Relaxed structures from a DFT study of these cases:
- Mo(CO)6 adsorbed on a full inhibitor layer of butyl(dimethylamino)dimethylsilane (bound by SiMe2(nBu)(NMe2) → SiC8H20N* + ½ H2; 2.0 per nm²) on bare Mo(110)
- Mo(CO)6 adsorbed on a full inhibitor layer of butyl(dimethylamino)dimethylsilane (bound by SiMe2(nBu)(NMe2) → SiC8H20N* + ½ H2; 2.0 per nm²), less one molecule per cell, on bare Mo(110)
- the reaction Mo(CO)6 → Mo(CO)5* + CO* at a full inhibitor layer of butyl(dimethylamino)dimethylsilane (bound by SiMe2(nBu)(NMe2) → SiC8H20N* + ½ H2; 2.0 per nm²), less one molecule per cell, on bare Mo(110)

They can include metastable forms and reference structures, such as a clean host or a free molecule. Learned potentials proposed many of the starting structures, and made any amorphous part.

A slab (C30H60Mo89N3O6Si3), relaxed in r2SCAN+rVV10 with the first 44 atoms held:
191
Lattice="12.9631 0 0 -6.1003 11.8623 0 0 0 30" pbc="T T F"
Mo 6.482 0 6
Mo 9.15 0.539 6
Mo 11.819 1.078 6
Mo 1.525 1.618 6
Mo 4.194 2.157 6
Mo 6.863 2.696 6
Mo 9.532 3.235 6
Mo -0.762 3.774 6
Mo 1.906 4.314 6
Mo 4.575 4.853 6
Mo 7.244 5.392 6
Mo -3.05 5.931 6
Mo -0.381 6.47 6
Mo 2.288 7.01 6
Mo 4.957 7.549 6
Mo 7.625 8.088 6
Mo -2.669 8.627 6
Mo 0 9.166 6
Mo 2.669 9.706 6
Mo 5.338 10.245 6
Mo -4.957 10.784 6
Mo -2.288 11.323 6
Mo 0 0 8.223
Mo 2.669 0.539 8.223
Mo 5.338 1.078 8.223
Mo 8.007 1.618 8.223
Mo 10.676 2.157 8.223
Mo 0.381 2.696 8.223
Mo 3.05 3.235 8.223
Mo 5.719 3.774 8.223
Mo 8.388 4.314 8.223
Mo -1.906 4.853 8.223
Mo 0.763 5.392 8.223
Mo 3.431 5.931 8.223
Mo 6.1 6.47 8.223
Mo 8.769 7.01 8.223
Mo -1.525 7.549 8.223
Mo 1.144 8.088 8.223
Mo 3.813 8.627 8.223
Mo 6.482 9.166 8.223
Mo -3.813 9.706 8.223
Mo -1.144 10.245 8.223
Mo 1.525 10.784 8.223
Mo 4.194 11.323 8.223
Mo 9.54 3.216 10.432
Mo 2.292 7.012 10.45
Mo 4.932 7.566 10.44
Mo 9.167 0.55 10.462
Mo 11.834 1.076 10.467
Mo 1.521 1.614 10.465
Mo 4.209 2.17 10.46
Mo 6.874 2.695 10.455
Mo -0.785 3.774 10.462
Mo 1.897 4.316 10.452
Mo 4.574 4.867 10.461
Mo 7.223 5.382 10.459
Mo 9.909 5.922 10.47
Mo -0.359 6.467 10.454
Mo 7.616 8.082 10.483
Mo -2.675 8.622 10.465
Mo -0.009 9.157 10.473
Mo 2.65 9.697 10.459
Mo 5.353 10.252 10.457
Mo -4.961 10.772 10.462
Mo -2.29 11.324 10.466
Mo 0.375 11.859 10.454
Mo 2.688 0.548 12.592
Mo 5.325 1.064 12.586
Mo 8.002 1.601 12.578
Mo 0.443 2.672 12.597
Mo 3.061 3.272 12.574
Mo 8.33 4.307 12.558
Mo -1.901 4.861 12.585
Mo 0.772 5.415 12.565
Mo 3.438 5.955 12.579
Mo 6.113 6.423 12.64
Mo 8.716 6.992 12.649
Mo -1.594 7.545 12.593
Mo 3.833 8.632 12.558
Mo 6.511 9.174 12.609
Mo -3.812 9.671 12.628
Mo -1.131 10.242 12.645
Mo 1.512 10.796 12.565
Mo 4.227 11.324 12.574
Mo -0.002 0.026 12.672
Mo 10.665 2.143 12.685
Mo 5.645 3.737 12.734
Mo 1.127 8.13 12.735
C 7.6 5.758 14.375
C -1.937 9.083 14.394
H 8.304 4.845 14.484
H -2.19 7.954 14.453
C 0.557 1.192 14.556
H 0.776 2.312 14.618
H -2.877 9.489 14.845
H 8.221 6.543 14.879
H 1.469 0.787 15.029
H 10.515 4.368 14.964
N 10.828 2.274 15.073
H 3.434 3.021 15.063
N 5.429 3.729 15.091
H 4.414 11.071 15.144
H 5.223 1.637 15.177
H -0.749 3.888 15.208
H 3.579 4.792 15.2
N 0.997 8.435 15.158
H 1.977 10.328 15.223
H 9.125 1.03 15.316
H 6.89 2.199 15.333
H 8.816 2.771 15.308
H 3.052 8.925 15.271
H 6.421 9.764 15.259
H 2.241 6.755 15.384
C -1.78 3.653 15.478
C 4.018 3.845 15.513
H 0.513 6.386 15.45
C 5.865 2.416 15.615
H 4.642 6.944 15.577
C 2.091 9.317 15.625
Si 12.057 1.086 15.707
C 9.502 1.996 15.657
Si 6.402 5.167 15.687
C 1.274 7.109 15.749
Si -0.626 9.097 15.72
C 5.091 11.302 15.984
H 0.116 11.477 15.978
H 3.89 0.031 16.139
C 5.987 10.085 16.222
C 5.243 6.461 16.35
H 3.928 3.743 16.605
H -1.918 3.801 16.557
H -1.407 6.906 16.624
H 8.235 8.53 16.618
H 5.363 9.253 16.562
C -0.431 10.751 16.586
H 5.757 2.371 16.706
H 2.122 9.367 16.724
H 9.531 2.017 16.757
H 9.295 5.451 16.844
H 1.309 7.169 16.846
H 5.852 7.233 16.823
H -5.13 11.03 16.794
H 4.441 11.448 16.859
H 7.711 3.498 16.971
C -1.249 7.906 17.037
C -1.806 11.315 16.981
O 1.392 4.508 17.086
H 4.589 6.039 17.117
H -2.532 10.508 17.147
C 7.369 4.514 17.175
C 7.128 10.299 17.209
C -0.499 1.724 17.436
H -0.018 2.7 17.411
H -2.219 8.254 17.402
C 7.871 9.014 17.531
H 0.166 10.58 17.492
H 2.662 1.603 17.733
C 8.576 5.317 17.662
H -0.587 7.816 17.901
H 0.173 1.042 17.954
H 11.559 1.81 18.047
H 6.653 4.407 17.999
H 8.281 6.327 17.965
H 7.215 8.309 18.047
H 5.096 1.081 18.149
C 1.704 4.894 18.117
H 6.739 10.734 18.137
C 4.327 0.308 18.244
H -4.235 9.194 18.184
C 2.98 0.945 18.549
H 9.509 3.594 18.543
H -1.676 5.356 18.513
H 2.208 0.181 18.669
C 9.27 4.624 18.835
O 3.765 8.085 18.944
H -1.461 11.541 19.086
C -2.43 5.327 19.305
C 3.266 7.122 19.304
H 3.005 1.533 19.469
O 4.915 3.647 19.635
H -2.633 6.361 19.592
H 8.559 4.539 19.665
C 3.977 4.293 19.752
Mo 2.3 5.445 20
H -1.99 4.82 20.167
C 0.67 6.656 20.331
O -0.191 7.371 20.559
C 1.243 3.818 20.687
O 0.638 2.921 21.051
C 2.939 5.861 21.91
O 3.3 6.077 22.971

A slab (C30H60Mo89N3O6Si3), relaxed in r2SCAN+rVV10 with the first 44 atoms held:
191
Lattice="12.9631 0 0 -6.1003 11.8623 0 0 0 30" pbc="T T F"
Mo 6.482 0 6
Mo 9.15 0.539 6
Mo 11.819 1.078 6
Mo 1.525 1.618 6
Mo 4.194 2.157 6
Mo 6.863 2.696 6
Mo 9.532 3.235 6
Mo -0.762 3.774 6
Mo 1.906 4.314 6
Mo 4.575 4.853 6
Mo 7.244 5.392 6
Mo -3.05 5.931 6
Mo -0.381 6.47 6
Mo 2.288 7.01 6
Mo 4.957 7.549 6
Mo 7.625 8.088 6
Mo -2.669 8.627 6
Mo 0 9.166 6
Mo 2.669 9.706 6
Mo 5.338 10.245 6
Mo -4.957 10.784 6
Mo -2.288 11.323 6
Mo 0 0 8.223
Mo 2.669 0.539 8.223
Mo 5.338 1.078 8.223
Mo 8.007 1.618 8.223
Mo 10.676 2.157 8.223
Mo 0.381 2.696 8.223
Mo 3.05 3.235 8.223
Mo 5.719 3.774 8.223
Mo 8.388 4.314 8.223
Mo -1.906 4.853 8.223
Mo 0.763 5.392 8.223
Mo 3.431 5.931 8.223
Mo 6.1 6.47 8.223
Mo 8.769 7.01 8.223
Mo -1.525 7.549 8.223
Mo 1.144 8.088 8.223
Mo 3.813 8.627 8.223
Mo 6.482 9.166 8.223
Mo -3.813 9.706 8.223
Mo -1.144 10.245 8.223
Mo 1.525 10.784 8.223
Mo 4.194 11.323 8.223
Mo 9.544 3.213 10.434
Mo 2.289 7.007 10.448
Mo 4.93 7.557 10.435
Mo 5.347 10.244 10.446
Mo 6.482 0.001 10.452
Mo 9.165 0.548 10.463
Mo 11.833 1.081 10.466
Mo 1.524 1.614 10.46
Mo 4.215 2.169 10.468
Mo 6.877 2.697 10.463
Mo -0.788 3.779 10.459
Mo 1.897 4.316 10.451
Mo 4.576 4.866 10.464
Mo 7.228 5.38 10.462
Mo -3.045 5.927 10.481
Mo -0.365 6.475 10.46
Mo 7.616 8.077 10.476
Mo -2.672 8.621 10.475
Mo -0.009 9.155 10.473
Mo 2.642 9.692 10.464
Mo -4.956 10.776 10.46
Mo -2.286 11.333 10.456
Mo -0.001 0 12.631
Mo 2.649 0.573 12.612
Mo 5.319 1.085 12.593
Mo 8.012 1.61 12.581
Mo 0.43 2.691 12.592
Mo 3.068 3.292 12.57
Mo 8.35 4.298 12.572
Mo -1.895 4.864 12.571
Mo 0.767 5.415 12.569
Mo 3.435 5.95 12.587
Mo 6.13 6.416 12.641
Mo 8.748 7.013 12.646
Mo 3.848 8.61 12.551
Mo 6.504 9.152 12.592
Mo -3.84 9.658 12.618
Mo -1.147 10.301 12.582
Mo 1.535 10.799 12.582
Mo 4.236 11.301 12.558
Mo 10.687 2.103 12.712
Mo -1.572 7.607 12.663
Mo 1.109 8.091 12.739
Mo 5.649 3.741 12.761
C 0.715 1.141 14.448
C 7.652 5.778 14.354
H 8.352 4.86 14.478
C -1.844 9.119 14.45
H 0.797 2.277 14.574
H -1.483 10.196 14.593
H 8.293 6.575 14.821
H 1.676 0.817 14.906
H -2.872 9.171 14.877
H 1.001 10.556 15.026
N 5.488 3.807 15.134
N 0.995 8.429 15.139
H 2.613 9.785 15.095
H 5.084 10.507 15.057
N 10.909 1.963 15.158
H 3.485 3.13 15.199
H 10.389 4.007 15.246
H 5.302 1.71 15.277
H 3.658 4.897 15.266
H 9.381 0.506 15.383
H 8.851 2.19 15.437
H 6.963 2.301 15.385
H -0.837 3.688 15.352
H -0.742 5.861 15.437
H 1.495 6.41 15.533
H 4.825 7.079 15.55
H 2.851 7.536 15.536
C 1.588 9.739 15.478
Si 12.261 0.847 15.641
C 4.094 3.955 15.6
C 9.639 1.5 15.75
C 5.94 2.508 15.684
C 11.145 3.331 15.666
Si 6.48 5.236 15.703
Si -0.735 8.333 15.72
H 6.841 9.168 15.735
C 1.81 7.407 15.831
H -5.203 10.616 15.942
C 5.593 10.945 15.926
H -2.219 6.445 16.193
C -1.131 6.567 16.171
C 5.405 6.612 16.347
C 6.846 10.114 16.291
H 1.614 9.904 16.564
H 4.048 3.9 16.699
H 6.075 7.377 16.747
H 5.855 2.49 16.775
H 11.075 3.371 16.763
H 8.235 3.884 16.809
O 1.423 4.376 16.822
H 4.878 10.927 16.758
H 9.684 1.496 16.851
H 1.74 7.509 16.927
H -1.85 11.117 16.857
H -0.113 11.263 16.937
C 7.507 4.623 17.164
H -0.742 6.314 17.164
H 4.744 6.292 17.157
H 8.772 6.384 17.175
C -0.147 1.377 17.361
H 0.13 2.425 17.396
C -0.853 9.261 17.367
C -0.97 10.785 17.425
H -4.214 8.589 17.537
H 0.733 0.794 17.644
C 6.992 9.836 17.785
H 6.867 4.094 17.88
C 8.244 5.746 17.897
H -1.74 8.831 17.854
H -3.863 10.267 17.939
C 1.546 4.319 17.958
H -0.014 8.935 18
H 12.047 1.202 18.12
H 6.284 9.055 18.084
C -4.547 9.438 18.141
H 4.346 1.431 18.349
H 10.003 4.629 18.403
H 7.521 6.399 18.398
H 6.712 10.724 18.358
H 6.085 1.316 18.628
C 9.251 5.235 18.921
C -1.066 11.299 18.862
C 5.111 0.953 18.967
H -2.485 7.023 19.021
H -4.441 9.163 19.192
H -1.996 10.937 19.312
H -0.254 10.854 19.448
H 8.743 4.557 19.616
O 4.886 4.73 19.657
C -3.03 6.355 19.694
C 3.76 4.576 19.787
H 4.973 1.293 19.996
C 2.012 2.223 20.014
Mo 1.74 4.262 19.994
C 1.345 6.279 20.02
O 1.112 7.398 20.025
O 2.088 1.085 20.07
C -0.25 3.787 20.178
H 9.2 6.961 20.231
O -1.332 3.436 20.281
H -2.322 5.968 20.427
C 1.939 4.291 22.042
O 2.05 4.318 23.178

A slab (C30H60Mo89N3O6Si3), relaxed in r2SCAN+rVV10 with the first 44 atoms held:
191
Lattice="12.9631 0 0 -6.1003 11.8623 0 0 0 30" pbc="T T F"
Mo 6.482 0 6
Mo 9.15 0.539 6
Mo 11.819 1.078 6
Mo 1.525 1.618 6
Mo 4.194 2.157 6
Mo 6.863 2.696 6
Mo 9.532 3.235 6
Mo -0.762 3.774 6
Mo 1.906 4.314 6
Mo 4.575 4.853 6
Mo 7.244 5.392 6
Mo -3.05 5.931 6
Mo -0.381 6.47 6
Mo 2.288 7.01 6
Mo 4.957 7.549 6
Mo 7.625 8.088 6
Mo -2.669 8.627 6
Mo 0 9.166 6
Mo 2.669 9.706 6
Mo 5.338 10.245 6
Mo -4.957 10.784 6
Mo -2.288 11.323 6
Mo 0 0 8.223
Mo 2.669 0.539 8.223
Mo 5.338 1.078 8.223
Mo 8.007 1.618 8.223
Mo 10.676 2.157 8.223
Mo 0.381 2.696 8.223
Mo 3.05 3.235 8.223
Mo 5.719 3.774 8.223
Mo 8.388 4.314 8.223
Mo -1.906 4.853 8.223
Mo 0.763 5.392 8.223
Mo 3.431 5.931 8.223
Mo 6.1 6.47 8.223
Mo 8.769 7.01 8.223
Mo -1.525 7.549 8.223
Mo 1.144 8.088 8.223
Mo 3.813 8.627 8.223
Mo 6.482 9.166 8.223
Mo -3.813 9.706 8.223
Mo -1.144 10.245 8.223
Mo 1.525 10.784 8.223
Mo 4.194 11.323 8.223
Mo 1.573 1.605 10.427
Mo 4.215 2.147 10.434
Mo 1.876 4.339 10.414
Mo 4.595 4.812 10.427
Mo 9.877 5.948 10.427
Mo -0.414 6.5 10.396
Mo 2.281 7.017 10.444
Mo -0.021 9.181 10.426
Mo 0.411 11.825 10.425
Mo 9.18 0.557 10.481
Mo 11.845 1.091 10.501
Mo 6.874 2.68 10.472
Mo 9.532 3.243 10.461
Mo -0.781 3.786 10.46
Mo 7.215 5.381 10.493
Mo 4.939 7.535 10.483
Mo 7.618 8.105 10.458
Mo -2.681 8.639 10.463
Mo 2.684 9.699 10.474
Mo 5.331 10.241 10.476
Mo -4.93 10.788 10.472
Mo -2.298 11.318 10.509
Mo 5.404 1.029 12.538
Mo 1.175 8.056 12.544
Mo -0.025 0.072 12.601
Mo 8.043 1.638 12.607
Mo 0.509 2.686 12.639
Mo 3.044 3.253 12.604
Mo 8.329 4.364 12.615
Mo -1.857 4.883 12.583
Mo 0.679 5.475 12.637
Mo 3.482 5.851 12.618
Mo 6.049 6.478 12.591
Mo 8.815 7.002 12.623
Mo -1.538 7.53 12.554
Mo 6.443 9.134 12.569
Mo 1.544 10.816 12.56
Mo 10.67 2.172 12.736
Mo 3.798 8.678 12.726
Mo -3.875 9.735 12.679
Mo -1.095 10.167 12.652
Mo 4.194 11.294 12.683
Mo 2.711 0.471 12.811
Mo 5.768 3.691 12.894
C 4.235 2.229 13.826
C -0.363 3.939 13.996
C 2.113 6.6 13.993
O -1.661 3.719 14.343
O 2.345 7.912 14.335
C 11.314 0.414 14.425
O 4.254 1.058 14.438
C 8.8 5.494 14.518
H 12.45 0.484 14.558
H 11.014 1.463 14.708
H 8.746 6.615 14.668
C -3.839 10.909 14.658
H -1.757 7.677 14.843
H -4.788 10.371 14.85
H 1.985 0.089 14.923
H 9.777 5.217 14.931
H 0.037 7.9 14.911
H 1.013 9.982 14.927
Mo 1.492 4.721 15.023
N -1.083 9.703 15.025
H 6.63 1.519 15.097
H 8.188 2.395 15.059
N 6.454 3.623 15.246
H 5.648 6.655 15.214
C -0.921 8.256 15.288
H 0.077 11.431 15.415
C 7.183 2.365 15.512
C 0.152 10.352 15.51
H 4.585 9.112 15.594
H 6.305 9.482 15.664
H 2.51 11.66 15.739
H 4.558 4.38 15.809
Si 7.487 5.024 15.756
C 1.904 2.974 15.874
Si -2.592 10.304 15.895
C 6.343 6.46 16.046
H -3.78 8.118 16.032
H 4.772 2.658 16.106
C 5.265 3.627 16.14
C 5.342 9.677 16.147
Si 4.919 11.49 16.138
H 6.935 7.366 16.185
C 0.049 5.08 16.281
O 2.147 1.986 16.426
C 2.624 5.689 16.365
H -0.946 8.02 16.358
H 7.307 2.198 16.589
H 0.354 10.091 16.552
C 3.132 11.764 16.637
H 11.314 2.358 16.69
C -3.424 8.863 16.745
H 4.683 0.403 16.854
H 5.723 6.324 16.934
H 9.131 0.946 16.959
O -0.854 5.308 16.974
H 9.094 3.747 17.115
N 12.09 0.462 17.213
H 5.555 3.825 17.18
O 3.155 6.317 17.176
H 5.381 9.258 17.156
C -2.094 11.505 17.25
H 9.754 6.132 17.347
H -4.303 9.262 17.262
C 8.342 4.511 17.353
H 2.692 9.792 17.424
H 3.086 0.187 17.482
C 11.839 1.861 17.512
H -2.814 8.356 17.492
H -0.182 2.399 17.657
C 2.635 10.838 17.752
H 7.04 10.662 17.94
H 1.574 11.036 17.943
H 7.636 4.039 18.048
C 9.04 5.684 18.042
H 0.971 0.36 18.205
C 6.864 11.709 18.185
H 8.312 6.468 18.285
H 11.236 1.989 18.425
H -0.601 10.386 18.383
H 5.422 1.759 18.472
C -1.555 10.9 18.552
H -2.246 10.133 18.915
H 4.427 10.719 18.948
H 6.725 0.749 19.104
H 10.5 4.493 19.063
C 3.375 10.99 19.075
H -1.672 6.847 19.23
H 6.45 11.752 19.205
C 5.741 1.17 19.333
C 9.791 5.29 19.309
H 9.469 0.185 19.37
C 4.734 0.075 19.663
H 3.763 0.532 19.883
C -2.426 6.466 19.924
H 2.766 9.081 19.9
H 9.084 4.87 20.034
H 5.864 1.857 20.172
H -3.11 7.286 20.16
C 2.754 10.139 20.174
H 1.712 10.423 20.345
H -1.054 11.421 20.576
H -1.914 6.184 20.845
H 3.288 10.246 21.12

A slab (C22H40Mo89N2O6Si2), relaxed in r2SCAN+rVV10 with the first 44 atoms held:
161
Lattice="12.9631 0 0 -6.1003 11.8623 0 0 0 27.5" pbc="T T F"
Mo 6.482 0 6
Mo 9.15 0.539 6
Mo 11.819 1.078 6
Mo 1.525 1.618 6
Mo 4.194 2.157 6
Mo 6.863 2.696 6
Mo 9.532 3.235 6
Mo -0.762 3.774 6
Mo 1.906 4.314 6
Mo 4.575 4.853 6
Mo 7.244 5.392 6
Mo -3.05 5.931 6
Mo -0.381 6.47 6
Mo 2.288 7.01 6
Mo 4.957 7.549 6
Mo 7.625 8.088 6
Mo -2.669 8.627 6
Mo 0 9.166 6
Mo 2.669 9.706 6
Mo 5.338 10.245 6
Mo -4.957 10.784 6
Mo -2.288 11.323 6
Mo 0 0 8.223
Mo 2.669 0.539 8.223
Mo 5.338 1.078 8.223
Mo 8.007 1.618 8.223
Mo 10.676 2.157 8.223
Mo 0.381 2.696 8.223
Mo 3.05 3.235 8.223
Mo 5.719 3.774 8.223
Mo 8.388 4.314 8.223
Mo -1.906 4.853 8.223
Mo 0.763 5.392 8.223
Mo 3.431 5.931 8.223
Mo 6.1 6.47 8.223
Mo 8.769 7.01 8.223
Mo -1.525 7.549 8.223
Mo 1.144 8.088 8.223
Mo 3.813 8.627 8.223
Mo 6.482 9.166 8.223
Mo -3.813 9.706 8.223
Mo -1.144 10.245 8.223
Mo 1.525 10.784 8.223
Mo 4.194 11.323 8.223
Mo 9.186 0.542 10.442
Mo 1.552 1.613 10.446
Mo 9.551 3.211 10.438
Mo -0.772 3.759 10.413
Mo 1.896 4.307 10.435
Mo 4.534 4.881 10.407
Mo 7.25 5.378 10.439
Mo 4.941 7.592 10.441
Mo 7.586 8.108 10.416
Mo -2.259 11.347 10.443
Mo 6.496 0.006 10.493
Mo 11.846 1.081 10.464
Mo 4.218 2.162 10.492
Mo 6.885 2.688 10.463
Mo 9.916 5.92 10.463
Mo -0.378 6.496 10.513
Mo 2.267 7.03 10.451
Mo -2.691 8.612 10.489
Mo -0.031 9.151 10.474
Mo 2.631 9.686 10.489
Mo 5.338 10.257 10.467
Mo -4.953 10.787 10.478
Mo 0.444 2.693 12.542
Mo 3.391 5.935 12.516
Mo 4.215 11.332 12.55
Mo 2.708 0.573 12.632
Mo 8.069 1.631 12.637
Mo 3.116 3.273 12.603
Mo 5.662 3.851 12.622
Mo -1.895 4.776 12.588
Mo 0.812 5.354 12.563
Mo 6.031 6.462 12.571
Mo 8.686 7.063 12.63
Mo 3.803 8.637 12.561
Mo -3.82 9.694 12.565
Mo -1.114 10.259 12.615
Mo 1.554 10.777 12.57
Mo -6.068 11.858 12.639
Mo 5.374 1.063 12.74
Mo 10.745 2.08 12.745
Mo 8.458 4.259 12.703
Mo 6.538 9.228 12.722
Mo -1.542 7.483 12.75
Mo 1.06 8.063 12.9
C 9.564 5.746 13.94
C 7.001 3.138 13.959
C 1.001 1.205 14.306
C 6.613 7.436 14.26
O 6.88 1.856 14.4
H 1.163 2.358 14.377
O -2.126 5.934 14.377
C -0.774 8.822 14.48
H -1.264 9.847 14.607
H 1.982 0.864 14.743
H 3.945 7.706 14.8
O 6.43 8.537 14.825
H -1.565 8.16 14.895
Mo 7.453 5.384 14.982
H 2.468 5.828 15.044
N 1.866 7.863 15.13
H 3.346 9.378 15.105
N 11.13 1.847 15.175
H 10.035 0.029 15.325
H 10.039 3.639 15.336
H 1.646 11.09 15.282
H 9.058 1.501 15.437
H -1.178 3.857 15.372
H 0.745 6.08 15.398
C 3.237 8.326 15.385
C 1.753 6.461 15.587
H -0.588 11.84 15.552
C 10.008 1.047 15.723
Si -0.228 1.14 15.726
C 10.97 3.221 15.712
Si 0.546 8.886 15.793
H -4.777 10.261 15.79
H 5.78 10.696 15.767
C 5.685 5.388 15.905
C 8.349 6.726 16.12
C 1.103 10.635 16.126
H 4.919 2.224 16.401
H 3.534 8.203 16.434
C 6.398 11.292 16.445
C 7.98 4.177 16.473
O 4.69 5.427 16.49
C -0.104 11.518 16.484
H 0.544 3.325 16.672
H 1.978 6.373 16.657
C -5.28 10.503 16.736
H 10.046 1.002 16.821
H 7.216 1.374 16.839
H 10.933 3.221 16.807
O 8.95 7.448 16.786
C 0.448 2.302 17.04
H 1.816 10.612 16.963
H -0.865 10.945 17.027
H 2.341 0.117 17.155
H -0.556 7.178 17.24
H 7.392 9.537 17.158
C 6.359 0.887 17.303
H 1.443 1.97 17.338
C 5.204 1.873 17.398
O 8.242 3.565 17.414
C -0.041 8.129 17.396
H -2.746 9.688 17.382
H 5.824 11.403 17.376
C -4.284 11.171 17.678
H 4.325 1.409 17.855
H -0.173 2.326 17.94
H -0.746 8.8 17.891
H 5.469 2.747 17.997
H 0.79 7.959 18.086
C -3.254 10.186 18.21
H 6.678 0.575 18.305
H -4.815 11.64 18.515
H -3.728 9.405 18.806
H -2.504 10.683 18.829

A slab (C22H40Mo89N2O6Si2), relaxed in r2SCAN+rVV10 with the first 44 atoms held:
161
Lattice="12.9631 0 0 -6.1003 11.8623 0 0 0 27.5" pbc="T T F"
Mo 6.482 0 6
Mo 9.15 0.539 6
Mo 11.819 1.078 6
Mo 1.525 1.618 6
Mo 4.194 2.157 6
Mo 6.863 2.696 6
Mo 9.532 3.235 6
Mo -0.762 3.774 6
Mo 1.906 4.314 6
Mo 4.575 4.853 6
Mo 7.244 5.392 6
Mo -3.05 5.931 6
Mo -0.381 6.47 6
Mo 2.288 7.01 6
Mo 4.957 7.549 6
Mo 7.625 8.088 6
Mo -2.669 8.627 6
Mo 0 9.166 6
Mo 2.669 9.706 6
Mo 5.338 10.245 6
Mo -4.957 10.784 6
Mo -2.288 11.323 6
Mo 0 0 8.223
Mo 2.669 0.539 8.223
Mo 5.338 1.078 8.223
Mo 8.007 1.618 8.223
Mo 10.676 2.157 8.223
Mo 0.381 2.696 8.223
Mo 3.05 3.235 8.223
Mo 5.719 3.774 8.223
Mo 8.388 4.314 8.223
Mo -1.906 4.853 8.223
Mo 0.763 5.392 8.223
Mo 3.431 5.931 8.223
Mo 6.1 6.47 8.223
Mo 8.769 7.01 8.223
Mo -1.525 7.549 8.223
Mo 1.144 8.088 8.223
Mo 3.813 8.627 8.223
Mo 6.482 9.166 8.223
Mo -3.813 9.706 8.223
Mo -1.144 10.245 8.223
Mo 1.525 10.784 8.223
Mo 4.194 11.323 8.223
Mo 9.171 0.549 10.463
Mo 11.826 1.085 10.469
Mo 1.521 1.615 10.468
Mo 4.198 2.156 10.459
Mo 6.865 2.689 10.462
Mo 9.524 3.235 10.453
Mo -0.782 3.775 10.467
Mo 1.901 4.309 10.455
Mo 4.583 4.865 10.463
Mo 7.247 5.388 10.457
Mo -3.041 5.933 10.462
Mo -0.366 6.471 10.467
Mo 2.285 7.012 10.452
Mo 4.954 7.554 10.458
Mo 7.613 8.076 10.464
Mo -2.663 8.63 10.468
Mo -0.01 9.167 10.472
Mo 2.654 9.695 10.462
Mo 5.347 10.249 10.458
Mo -4.957 10.773 10.453
Mo -2.284 11.342 10.461
Mo 0.374 11.857 10.463
Mo 3.45 5.899 12.546
Mo 2.675 0.548 12.566
Mo 5.33 1.067 12.646
Mo 8.003 1.616 12.572
Mo 0.45 2.68 12.599
Mo 3.098 3.263 12.601
Mo 5.723 3.759 12.577
Mo 8.374 4.324 12.58
Mo -1.919 4.863 12.584
Mo 0.77 5.372 12.596
Mo 8.742 6.99 12.58
Mo -1.597 7.575 12.619
Mo 3.817 8.639 12.58
Mo 6.482 9.191 12.59
Mo -3.843 9.705 12.564
Mo -1.107 10.201 12.65
Mo 1.517 10.788 12.595
Mo 4.21 11.331 12.565
Mo 12.938 0.043 12.658
Mo 10.646 2.143 12.725
Mo 6.102 6.472 12.705
Mo 1.187 8.077 12.672
C 0.526 1.196 14.536
H 0.74 2.315 14.619
C -1.502 9.059 14.575
H -1.802 7.966 14.678
H 6.552 10.007 14.87
H 1.442 0.79 15.002
H 5.625 1.273 14.981
H 1.387 5.806 14.963
O 6.03 6.428 14.986
H 1.31 11.2 14.992
N 10.769 2.225 15.125
H 10.386 4.308 15.07
N 1.166 7.913 15.057
H -2.362 9.54 15.063
H -0.294 6.371 15.204
H 3.174 7.3 15.25
H 2.945 9.061 15.246
H 4.386 11.055 15.238
H -1.57 11.757 15.21
H -0.859 3.878 15.261
H 9.112 0.92 15.382
H 8.716 2.643 15.402
C 0.748 6.556 15.471
H -4.348 8.95 15.498
C 11.088 3.607 15.554
C 2.526 8.114 15.599
C 5.101 0.66 15.75
Si 12.051 1.066 15.718
C 9.452 1.897 15.722
Si -0.014 9.15 15.683
H 3.479 2.093 15.829
C 6.155 10.049 15.906
C 0.893 10.783 15.929
C 5.182 11.226 15.983
C 5.907 6.292 16.126
H 5.613 9.105 16.05
C 4.147 1.562 16.513
H 0.882 6.406 16.549
C 8.308 8.934 16.549
C 6.169 0.014 16.625
H 10.978 3.723 16.641
H 1.766 10.551 16.553
H 7.817 7.973 16.708
H 2.518 8.109 16.698
H -5.06 11.033 16.689
H 9.5 1.91 16.821
C 7.361 10.091 16.833
H 6.842 0.798 16.988
H 4.681 11.238 16.961
H 4.693 2.31 17.092
H 3.535 0.984 17.212
O 2.752 4.573 17.223
H -3.761 8.963 17.175
C -0.388 1.687 17.418
H 0.174 2.622 17.364
H -1.046 7.664 17.418
C -0.502 8.611 17.421
C 3.751 5.047 17.507
H -0.412 11.463 17.52
O 7.229 3.2 17.833
H 0.258 0.944 17.892
C 6.577 4.135 17.903
H -1.17 9.357 17.861
H 7.035 10.081 17.881
H 11.722 1.84 18.085
Mo 5.531 5.887 18.109
H 0.355 8.511 18.094
C 4.683 7.733 18.405
O 4.263 8.777 18.614
C 7.273 6.675 18.865
O 8.224 7.076 19.354
C 5.015 5.345 20.014
O 4.705 5.023 21.067
